Relaxed surfaces of PrMg4Pd2 (P42/mnm)

Miller indices refer to the conventional cell with roughly a = 8.1 Å, c = 4.5 Å. A slab's termination, or an adsorbate's site, needn't be the most stable one. Unless it was free, the lattice is the bulk crystal's, which may come from another functional.

A (211) slab with H added as an adsorbate (HMg24Pd12Pr6), relaxed in RPBE with the first 23 atoms held:
43
Lattice="9.4461 0 0 -4.2788 11.4694 0 0 0 23.2223" pbc="T T F"
Mg 1.578 11.17 6.433
Mg 3.596 8.598 6.783
Pd 4.527 1.971 6.918
Mg 2.206 3.381 7.086
Pd 0.066 1.816 7.435
Mg -0.68 4.496 7.526
Mg 1.659 6.452 7.474
Mg -1.292 7.681 7.508
Pr 5.099 5.42 7.775
Pr -1.753 11.276 7.793
Pd 1.105 9.055 8.005
Mg 6.906 2.291 8.155
Pd 5.774 8.746 8.324
Mg 4.163 11.038 8.426
Mg 3.963 2.514 9.394
Pd 2.432 4.822 9.582
Mg 1.326 11.322 9.625
Pd 7.155 4.556 9.835
Mg 0.007 6.059 10.121
Mg -0.491 9.147 10.338
Pr 0.444 2.443 10.361
Mg 6.547 7.208 10.385
Pr 3.028 8.178 10.361
Mg -3.441 10.214 10.681
Pd 3.116 0.348 10.882
Mg 6.435 2.344 11.235
Mg 4.744 4.999 11.177
Pd 3.524 11.398 11.227
Mg 1.875 5.303 12.289
Pd 0.262 7.589 12.397
Mg 3.38 2.592 12.533
Pd 4.951 7.307 12.728
Pr -1.639 5.109 12.894
Pr 0.977 10.987 12.994
Mg 1.537 0.389 13.221
Mg -2.089 8.678 13.237
Pd 0.769 3.053 13.267
Mg 4.404 9.868 13.347
Mg 8.093 1.464 13.644
Pd 5.751 2.804 13.725
Mg 2.435 7.731 13.94
Mg 4.512 5.144 14.263
H 6.194 1.268 14.529

A (211) slab with H added as an adsorbate (HMg24Pd12Pr6), relaxed in RPBE with the first 23 atoms held:
43
Lattice="9.4461 0 0 -4.2788 11.4694 0 0 0 23.2223" pbc="T T F"
Mg 1.578 11.17 6.433
Mg 3.596 8.598 6.783
Pd 4.527 1.971 6.918
Mg 2.206 3.381 7.086
Pd 0.066 1.816 7.435
Mg -0.68 4.496 7.526
Mg 1.659 6.452 7.474
Mg -1.292 7.681 7.508
Pr 5.099 5.42 7.775
Pr -1.753 11.276 7.793
Pd 1.105 9.055 8.005
Mg 6.906 2.291 8.155
Pd 5.774 8.746 8.324
Mg 4.163 11.038 8.426
Mg 3.963 2.514 9.394
Pd 2.432 4.822 9.582
Mg 1.326 11.322 9.625
Pd 7.155 4.556 9.835
Mg 0.007 6.059 10.121
Mg -0.491 9.147 10.338
Pr 0.444 2.443 10.361
Mg 6.547 7.208 10.385
Pr 3.028 8.178 10.361
Mg -3.428 10.209 10.693
Pd 3.141 0.36 10.868
Pd 3.577 11.442 11.106
Mg 6.416 2.323 11.24
Mg 4.736 5.023 11.205
Mg 1.85 5.268 12.295
Pd 0.249 7.603 12.404
Mg 3.392 2.588 12.564
Pd 4.93 7.389 12.728
Pr -1.629 5.094 12.908
Pr 1.009 10.935 13.001
Mg 1.552 0.387 13.187
Pd 0.749 3.014 13.276
Mg -2.11 8.668 13.279
Mg 4.311 9.949 13.32
Mg 8.027 1.47 13.659
Pd 5.776 3.059 13.67
Mg 2.422 7.686 13.912
Mg 4.5 5.294 14.332
H 3.017 11.151 14.346

A (211) slab with CO added as an adsorbate (CMg24OPd12Pr6), relaxed in RPBE with the first 23 atoms held:
44
Lattice="9.4461 0 0 -4.2788 11.4694 0 0 0 23.2223" pbc="T T F"
Mg 1.578 11.17 6.433
Mg 3.596 8.598 6.783
Pd 4.527 1.971 6.918
Mg 2.206 3.381 7.086
Pd 0.066 1.816 7.435
Mg -0.68 4.496 7.526
Mg 1.659 6.452 7.474
Mg -1.292 7.681 7.508
Pr 5.099 5.42 7.775
Pr -1.753 11.276 7.793
Pd 1.105 9.055 8.005
Mg 6.906 2.291 8.155
Pd 5.774 8.746 8.324
Mg 4.163 11.038 8.426
Mg 3.963 2.514 9.394
Pd 2.432 4.822 9.582
Mg 1.326 11.322 9.625
Pd 7.155 4.556 9.835
Mg 0.007 6.059 10.121
Mg -0.491 9.147 10.338
Pr 0.444 2.443 10.361
Mg 6.547 7.208 10.385
Pr 3.028 8.178 10.361
Mg -3.445 10.21 10.679
Pd 3.122 0.348 10.876
Mg 4.744 5.005 11.18
Pd 3.519 11.387 11.241
Mg 6.394 2.343 11.284
Mg 1.891 5.316 12.283
Pd 0.255 7.609 12.399
Mg 3.384 2.585 12.535
Pd 4.91 7.325 12.716
Pr -1.618 5.097 12.903
Pr 0.883 10.898 12.999
Mg 1.502 0.385 13.172
Mg -2.123 8.659 13.249
Pd 0.785 3.069 13.273
Mg 4.373 9.882 13.355
Mg 8.103 1.51 13.601
Pd 5.703 2.799 13.87
Mg 2.417 7.723 13.954
Mg 4.557 5.187 14.278
C 5.194 1.461 15.163
O 4.886 0.436 15.681

A (211) slab with CO added as an adsorbate (CMg24OPd12Pr6), relaxed in RPBE with the first 23 atoms held:
44
Lattice="9.4461 0 0 -4.2788 11.4694 0 0 0 23.2223" pbc="T T F"
Mg 1.578 11.17 6.433
Mg 3.596 8.598 6.783
Pd 4.527 1.971 6.918
Mg 2.206 3.381 7.086
Pd 0.066 1.816 7.435
Mg -0.68 4.496 7.526
Mg 1.659 6.452 7.474
Mg -1.292 7.681 7.508
Pr 5.099 5.42 7.775
Pr -1.753 11.276 7.793
Pd 1.105 9.055 8.005
Mg 6.906 2.291 8.155
Pd 5.774 8.746 8.324
Mg 4.163 11.038 8.426
Mg 3.963 2.514 9.394
Pd 2.432 4.822 9.582
Mg 1.326 11.322 9.625
Pd 7.155 4.556 9.835
Mg 0.007 6.059 10.121
Mg -0.491 9.147 10.338
Pr 0.444 2.443 10.361
Mg 6.547 7.208 10.385
Pr 3.028 8.178 10.361
Mg -3.443 10.216 10.684
Pd 3.124 0.348 10.871
Mg 4.735 5.015 11.161
Pd 3.514 11.378 11.233
Mg 6.392 2.347 11.285
Mg 1.888 5.312 12.283
Pd 0.253 7.599 12.406
Mg 3.393 2.577 12.529
Pd 4.929 7.294 12.735
Pr -1.63 5.078 12.901
Pr 0.914 10.911 12.958
Mg 1.535 0.377 13.203
Pd 0.798 3.063 13.272
Mg -2.115 8.654 13.257
Mg 4.386 9.866 13.36
Mg 8.116 1.491 13.578
Pd 5.704 2.739 13.927
Mg 2.426 7.715 13.96
Mg 4.519 5.138 14.264
C 5.366 1.981 15.676
O 5.211 1.566 16.754
